Relaxed surfaces of Y4BiS2 (Cmcm)

Miller indices refer to the conventional cell with roughly a = 4.1 Å, b = 13.0 Å, c = 13.4 Å. A slab's termination, or an adsorbate's site, needn't be the most stable one. Unless it was free, the lattice is the bulk crystal's, which may come from another functional.

A (134) slab (10 Bi, 20 S and 40 Y atoms), relaxed in r2SCAN:
70
Lattice="8.9131 0 0 2.3181 17.8746 0 0 0 27.3238" pbc="T T F"
Bi 7.18 0.089 7.658
Y 6.464 17.842 7.96
S 5.084 11.352 8.516
Y 9.34 14.785 8.519
S 3.388 2.331 8.745
Y 0.797 1.391 8.779
Y 6.056 2.9 9.357
S 8.691 3.81 9.412
Y 2.778 12.135 9.622
S 8.948 12.341 9.791
Y 3.541 15.829 9.839
Y 2.379 4.501 9.868
Y 5.012 9.219 10.037
Bi 6.721 15.717 10.083
Bi 5.063 6.084 10.242
Y 6.321 12.581 10.544
S 2.481 9.624 10.662
Y 8.068 5.994 10.908
Y 9.234 17.45 10.866
S 0.657 0.215 11.183
Y 3.322 1.057 11.374
Y 8.953 10.238 11.685
S 5.923 1.884 11.793
Y 8.579 2.599 11.977
Y 9.565 13.926 12.014
Y 2.496 7.305 12.122
S 6.217 10.35 12.133
Bi 3.799 13.817 12.197
Bi 2.314 4.182 12.936
S 8.783 7.7 12.881
Y 5.45 4.266 12.957
Y 3.606 10.702 12.956
Y 6.409 15.384 13.156
S 9.056 16.173 13.389
Y 6.105 8.028 13.662
Y 2.808 16.965 13.662
S 5.473 17.758 13.935
Y 5.802 0.672 14.167
Y 8.604 5.354 14.367
S 3.428 8.356 14.443
Y 6.761 11.789 14.366
Bi 9.897 11.874 14.387
Bi 8.411 2.239 15.127
S 5.994 5.706 15.191
Y 9.715 8.751 15.202
Y 2.645 2.13 15.31
Y 3.631 13.457 15.346
S 6.287 14.171 15.531
Y 3.258 5.818 15.639
Y 8.889 14.998 15.949
S 2.641 15.841 16.141
Y 4.142 10.062 16.416
Y 5.294 16.481 16.457
S 9.729 6.432 16.662
Y 5.889 3.475 16.78
Bi 7.148 9.972 17.082
Bi 5.489 0.338 17.24
Y 7.198 6.836 17.287
Y 8.67 0.227 17.485
S 3.262 3.715 17.533
Y 9.831 11.554 17.455
Y 0.52 3.921 17.702
S 3.519 12.246 17.912
Y 6.155 13.156 17.967
Y 2.501 14.665 18.544
S 8.823 13.725 18.579
Y 2.87 1.271 18.805
S 7.127 4.704 18.808
Y 8.065 16.088 19.364
Bi 5.03 15.967 19.666

A (023) slab (6 Bi, 12 S and 24 Y atoms), relaxed in r2SCAN with the first 14 atoms held:
42
Lattice="4.0846 0 0 2.0423 23.576 0 0 0 25.907" pbc="T T F"
Y 2.042 1.542 11.32
Y 2.042 8.024 11.725
Y 4.085 4.93 11.811
Y 2.042 12.332 12.474
S 4.085 14.145 12.838
S 4.085 2.5 12.936
Bi 4.085 9.948 13.049
Y 2.042 15.996 13.156
Bi 4.085 22.045 13.262
S 2.042 5.917 13.375
S 4.085 17.848 13.473
Y 2.042 19.661 13.837
Y 2.042 3.487 14.5
Y 4.085 0.393 14.587
Y 2.042 19.704 7.924
Y 4.085 2.568 8.139
Y 4.085 23.069 8.054
Y 4.085 7.016 8.934
S 2.042 8.826 9.021
S 4.085 20.692 9.339
Bi 2.042 4.568 9.402
Bi 2.042 16.662 9.586
S 4.085 0.492 9.708
S 2.042 12.498 9.704
Y 4.085 10.563 9.897
Y 4.085 14.343 10.121
Y 2.042 21.683 10.841
Y 4.085 18.55 10.924
Y 4.085 6.665 15.137
Y 2.042 10.282 15.493
Y 4.085 13.375 15.497
Y 4.085 17.704 16.149
Bi 2.042 15.429 16.419
Y 4.085 21.447 16.41
S 2.042 7.869 16.572
S 2.042 19.545 16.614
Bi 4.085 3.759 16.905
S 4.085 11.109 17.066
S 2.042 23.157 17.308
Y 2.042 1.364 17.411
Y 2.042 5.763 18.17
Y 4.085 8.661 18.201

A (012) slab (8 Bi, 16 S and 32 Y atoms), relaxed in r2SCAN with the first 25 atoms held:
56
Lattice="4.0846 0 0 0 29.1403 0 0 0 26.3521" pbc="T T F"
Y 0 26.422 10.861
Y 0 1.651 11.062
S 2.042 3.495 11.194
Y 2.042 16.519 11.216
Y 0 5.372 11.276
Y 0 19.942 11.276
Y 2.042 23.364 11.336
S 2.042 7.249 11.358
Y 0 9.093 11.49
Y 0 13.461 11.691
Bi 2.042 28.498 11.932
S 2.042 21.096 12.759
S 0 24.54 12.763
Bi 0 17.137 13.589
Y 2.042 3.034 13.83
Y 2.042 7.403 14.031
S 0 9.247 14.163
Y 2.042 11.124 14.246
Y 0 22.271 14.186
Y 2.042 25.694 14.246
S 0 13.001 14.328
Y 0 29.116 14.305
Y 2.042 14.845 14.46
Y 2.042 19.213 14.661
Bi 0 5.11 14.902
Bi 0 5.566 7.959
Y 2.042 20.6 7.982
S 0 26.871 8.065
Y 0 10.974 8.24
Y 2.042 25.079 8.206
S 0 1.43 8.29
Y 0 17.624 8.296
Y 2.042 3.33 8.518
Y 2.042 13.97 8.586
Y 2.042 7.715 8.695
Y 2.042 28.694 8.729
Bi 0 22.729 8.996
S 0 15.378 9.798
S 2.042 18.741 9.813
Bi 2.042 11.361 10.682
S 2.042 1.129 15.704
S 0 26.893 15.702
Bi 2.042 22.914 16.523
Y 0 16.966 16.788
Y 0 8.881 16.885
Y 0 13.223 17.001
Y 0 2.404 17.132
S 2.042 15.105 17.23
Y 2.042 27.995 17.223
Y 0 20.572 17.32
Y 2.042 5.767 17.542
Bi 2.042 11.016 17.545
S 2.042 18.785 17.46
Y 0 25.039 17.535
S 2.042 3.32 18.538
S 0 6.945 18.671

A (045) slab (10 Bi, 20 S and 40 Y atoms), relaxed in r2SCAN with the first 30 atoms held:
70
Lattice="4.0846 0 0 2.0423 41.9807 0 0 0 26.8511" pbc="T T F"
S 4.085 28.398 11.355
Bi 2.042 32.442 11.384
S 2.042 36.642 11.54
Y 2.042 9.057 11.773
Y 4.085 12.146 11.957
Y 4.085 38.458 12.018
Y 2.042 22.79 12.08
Y 4.085 25.879 12.264
S 2.042 40.275 12.497
Bi 4.085 2.493 12.653
S 2.042 6.538 12.681
Y 2.042 0.069 13.017
Y 2.042 29.211 13.049
Y 4.085 16.372 13.081
S 4.085 9.903 13.417
Bi 2.042 13.947 13.445
S 2.042 18.147 13.601
Y 4.085 32.543 13.834
Y 2.042 35.632 14.018
Y 2.042 4.295 14.141
Y 4.085 19.963 14.08
Y 4.085 7.384 14.325
S 2.042 21.78 14.558
Bi 2.042 25.979 14.714
S 4.085 30.024 14.743
Y 2.042 10.716 15.11
Y 4.085 23.554 15.079
Y 2.042 39.858 15.142
S 2.042 33.389 15.478
Bi 4.085 37.433 15.506
Y 4.085 4.19 7.655
Y 2.042 7.092 7.921
S 4.085 1.621 8.54
Y 2.042 11.437 9.071
S 2.042 4.868 9.319
Bi 4.085 8.992 9.344
S 4.085 13.219 9.335
Y 4.085 24.062 9.261
Y 2.042 27.552 9.641
Y 4.085 30.581 9.936
Y 2.042 41.349 10.043
Y 2.042 2.371 10.175
S 4.085 16.802 10.337
Y 2.042 14.858 10.362
Bi 4.085 20.966 10.619
S 2.042 25.05 10.659
Y 4.085 5.907 10.871
Y 2.042 18.599 10.921
Y 4.085 34.87 11.114
Y 4.085 1.595 15.73
S 4.085 41.634 15.769
Y 4.085 14.136 15.916
Y 2.042 17.211 16.203
Y 4.085 27.818 16.263
Y 2.042 30.882 16.386
S 4.085 11.631 16.74
S 2.042 3.23 16.761
Bi 2.042 7.473 16.751
Y 4.085 5.016 17.011
Y 4.085 34.12 16.989
Y 2.042 21.478 17.229
Bi 4.085 19.182 17.295
S 2.042 14.827 17.56
Y 2.042 25.208 17.831
S 4.085 23.294 17.851
Y 4.085 9.393 18.121
Y 2.042 12.278 18.421
Bi 4.085 31.197 18.77
S 4.085 26.896 18.912
Y 2.042 28.771 19.109

A (025) slab (10 Bi, 20 S and 40 Y atoms), relaxed in r2SCAN with the first 25 atoms held:
70
Lattice="4.0846 0 0 2.0423 35.0184 0 0 0 27.5271" pbc="T T F"
Bi 2.042 0.833 11.572
Y 2.042 6 11.731
Y 4.085 2.993 12.464
S 4.085 14.122 12.592
Y 2.042 33.641 12.634
Y 2.042 29.915 12.736
S 4.085 31.793 12.659
Y 2.042 26.19 12.838
S 4.085 28.038 12.813
S 2.042 10.69 12.88
Y 2.042 21.82 13.008
Y 4.085 18.813 13.741
Bi 4.085 23.979 13.9
Bi 4.085 6.816 14.043
Y 2.042 15.398 13.972
Y 4.085 11.983 14.202
Y 2.042 8.976 14.935
S 4.085 2.757 15.13
Y 2.042 4.606 15.105
S 2.042 20.106 15.063
Y 2.042 0.88 15.207
Y 4.085 32.173 15.309
S 2.042 34.022 15.284
S 4.085 16.673 15.351
Y 4.085 27.803 15.479
S 4.085 19.742 7.542
S 4.085 16.036 7.643
S 4.085 2.322 7.792
Y 2.042 21.541 7.788
Y 2.042 14.272 7.95
S 4.085 33.718 7.967
Y 2.042 9.812 8.146
Y 2.042 17.909 8.198
Y 4.085 6.882 8.711
Bi 4.085 12.035 8.976
Y 2.042 34.986 8.993
Y 2.042 3.353 9.113
Bi 2.042 29.77 9.442
Y 4.085 31.948 9.918
S 2.042 8.098 10.133
S 2.042 25.726 10.08
Y 4.085 27.622 10.161
Y 4.085 20.132 10.32
S 4.085 4.745 10.432
S 2.042 22.01 10.374
Y 4.085 15.82 10.462
Y 4.085 23.893 10.52
Y 4.085 9.545 11.329
Y 2.042 12.816 11.259
Bi 2.042 17.961 11.484
Y 2.042 24.79 16.219
Bi 2.042 29.979 16.308
Bi 2.042 12.867 16.51
Y 4.085 21.278 16.576
Y 2.042 17.981 16.727
Y 4.085 6.895 17.25
Y 4.085 15.056 17.395
Y 4.085 10.554 17.453
S 4.085 26.039 17.533
S 2.042 8.776 17.749
Y 4.085 3.147 17.781
S 2.042 5.061 17.849
S 2.042 22.683 17.825
Y 2.042 33.783 17.977
Bi 2.042 0.968 18.529
Y 2.042 27.545 18.613
Y 4.085 30.566 18.706
Bi 4.085 18.745 18.899
Y 4.085 23.921 19.221
Y 2.042 20.87 19.751

A (013) slab (10 Bi, 20 S and 40 Y atoms), relaxed in r2SCAN with the first 26 atoms held:
70
Lattice="4.0846 0 0 0 41.0759 0 0 0 25.6813" pbc="T T F"
S 0 14.832 10.999
Y 2.042 22.54 10.951
Y 0 3.714 11.54
S 2.042 11.423 11.492
Bi 0 24.749 11.711
Y 0 19.583 11.863
Y 0 40.439 11.973
S 2.042 38.594 12.109
Y 2.042 16.188 12.299
Y 0 36.726 12.299
S 2.042 34.857 12.489
Y 0 33.012 12.625
Y 0 12.792 12.735
Bi 0 7.626 12.887
S 2.042 20.952 13.105
Y 0 28.661 13.058
Y 2.042 9.835 13.647
S 0 17.544 13.599
Bi 2.042 30.87 13.818
Y 2.042 25.704 13.97
Y 2.042 5.484 14.079
S 0 3.64 14.215
Y 2.042 1.771 14.406
Y 0 22.308 14.406
S 0 40.977 14.596
Y 2.042 39.133 14.732
Y 0 7.283 7.729
S 2.042 26.273 7.719
Y 0 28.1 7.855
S 2.042 22.579 8.11
Y 2.042 3.86 8.349
Y 0 0.763 8.45
Y 0 20.829 8.516
Y 0 24.488 8.486
S 2.042 8.836 8.719
Y 0 16.38 8.91
Bi 0 36.506 9.001
S 0 5.32 9.436
Y 2.042 38.758 9.383
Bi 2.042 18.628 9.632
Y 2.042 13.487 9.704
Y 2.042 34.362 9.836
S 0 32.452 9.904
Y 0 9.886 10.363
S 0 28.732 10.41
Y 2.042 30.606 10.413
Y 2.042 26.861 10.456
Y 2.042 6.739 10.597
Bi 2.042 1.482 10.808
Y 2.042 18.929 14.879
Bi 2.042 13.767 15.002
S 0 27.029 15.191
Y 2.042 34.88 15.246
Y 0 16.022 15.711
S 2.042 23.699 15.683
Bi 0 37.108 15.741
Y 0 7.89 16.095
Y 0 11.541 16.105
Y 0 31.893 16.336
Y 2.042 28.477 16.438
S 2.042 9.786 16.494
Y 0 4.184 16.83
S 2.042 6.089 16.802
Bi 0 19.876 16.964
Y 0 25.009 17.026
Y 0 40.963 17.206
S 2.042 33.223 17.287
Y 2.042 22.017 17.711
S 0 29.615 17.678
Bi 2.042 2.045 17.761

A (011) slab (6 Bi, 12 S and 24 Y atoms), relaxed in r2SCAN with the first 20 atoms held:
42
Lattice="4.0846 0 0 0 18.6094 0 0 0 29.4914" pbc="T T F"
S 0 15.263 11.828
Y 2.042 7.43 12.3
Bi 0 0.81 12.448
Y 2.042 16.969 12.541
Y 0 10.48 12.826
S 2.042 4.826 12.924
S 0 8.089 14.028
Y 2.042 2.435 14.126
Y 0 14.556 14.41
Bi 2.042 12.105 14.504
Y 0 5.485 14.652
S 2.042 16.261 15.124
Y 2.042 8.709 15.801
Y 0 18.014 15.801
S 2.042 1.157 16.478
Y 0 11.934 16.95
Bi 2.042 5.313 17.098
Y 0 2.863 17.191
Y 2.042 14.983 17.476
S 0 9.33 17.574
Y 0 3.094 7.664
S 0 0.447 8.282
Y 2.042 5.947 8.253
S 2.042 3.584 9.394
Y 0 16.692 9.551
Bi 0 7.665 9.889
Y 2.042 10.124 9.877
Y 2.042 1.021 9.999
S 0 11.851 10.313
Y 0 4.427 11.055
Y 2.042 13.375 11.485
S 2.042 12.574 18.657
Y 0 6.952 18.857
Y 2.042 0.439 19.09
Bi 0 16.642 19.128
Y 2.042 9.988 19.316
S 0 2.182 19.895
Y 2.042 4.124 20.091
Y 0 13.154 20.226
S 0 5.671 21.351
Bi 0 9.948 21.693
Y 2.042 7.513 21.771

A (021) slab (4 Bi, 8 S and 16 Y atoms), relaxed in r2SCAN with the first 11 atoms held:
28
Lattice="4.0846 0 0 2.0423 14.8526 0 0 0 27.2895" pbc="T T F"
Y 2.042 8.956 11.544
S 2.042 11.624 11.766
S 4.085 4.274 11.923
Y 2.042 5.67 13.135
Bi 2.042 0.437 13.476
Y 4.085 11.658 13.645
Bi 4.085 8.027 13.813
Y 4.085 2.794 14.155
S 2.042 4.19 15.366
S 2.042 11.692 15.523
Y 2.042 14.361 15.745
Bi 2.042 12.876 7.975
Y 2.042 0.242 8.363
S 4.085 1.754 9.36
S 4.085 8.863 9.733
Y 4.085 11.561 9.86
Y 4.085 6.264 10.168
Y 2.042 2.594 11.035
Y 2.042 14.346 11.209
Y 2.042 9.007 16.013
Y 4.085 5.906 16.314
Y 2.042 2.198 17.25
Y 4.085 11.729 17.355
S 4.085 14.384 17.566
S 2.042 6.959 17.957
Y 4.085 8.553 18.936
Y 2.042 14.228 19.299
Bi 2.042 10.87 19.57
